Relaxed crystal structures

Y5Ta2O12 (C2/m), relaxed in r2SCAN:
{"group": "C2/m", "cell": {"a": 12.371, "b": 5.854, "c": 7.373, "beta": 107.43}, "sites": [["Y", "2a", 0, 0, 0], ["Y", "4i", 0.3014, 0, 0.1366], ["Y", "4i", 0.3082, 0, 0.6746], ["Ta", "4h", 0, 0.2424, 0.5], ["O", "4i", 0.0008, 0, 0.3068], ["O", "4i", 0.499, 0, 0.6946], ["O", "8j", 0.1542, 0.2504, 0.0741], ["O", "8j", 0.1649, 0.2656, 0.5845]]}

TiTaSi (I4/mmm), relaxed in r2SCAN:
{"group": "I4/mmm", "cell": {"a": 3.616, "c": 14.292}, "sites": [["Ti", "4c", 0, 0.5, 0], ["Ta", "4e", 0, 0, 0.3183], ["Si", "4e", 0, 0, 0.1339]]}

HfTiSi (I4/mmm), no spin, relaxed in r2SCAN:
{"group": "I4/mmm", "cell": {"a": 3.745, "c": 14.604}, "sites": [["Ti", "4c", 0, 0.5, 0], ["Hf", "4e", 0, 0, 0.3211], ["Si", "4e", 0, 0, 0.1313]]}

TaMoTe4 (Pmn21), relaxed in r2SCAN:
{"group": "Pmn2_1", "cell": {"a": 3.56, "b": 6.54, "c": 13.906}, "sites": [["Ta", "2a", 0, 0.0637, 0], ["Mo", "2a", 0, 0.5761, 0.4872], ["Te", "2a", 0, 0.1888, 0.3935], ["Te", "2a", 0, 0.3278, 0.846], ["Te", "2a", 0, 0.6661, 0.0944], ["Te", "2a", 0, 0.834, 0.6433]]}

ZrTaBe4 (P6/mmm), relaxed in r2SCAN:
{"group": "P6/mmm", "cell": {"a": 3.728, "c": 6.227}, "sites": [["Zr", "1a", 0, 0, 0], ["Ta", "1b", 0, 0, 0.5], ["Be", "4h", "1/3", "2/3", 0.2828]]}

ZrTaBe4 (F-43m), relaxed in r2SCAN:
{"group": "F-43m", "cell": {"a": 6.668}, "sites": [["Zr", "4a", 0, 0, 0], ["Ta", "4c", 0.25, 0.25, 0.25], ["Be", "16e", 0.6233, 0.6233, 0.6233]]}

TaO (Pm-3m), no spin, relaxed in r2SCAN:
{"group": "Pm-3m", "cell": {"a": 4.208}, "sites": [["Ta", "3c", 0, 0.5, 0.5], ["O", "3d", 0.5, 0, 0]]}
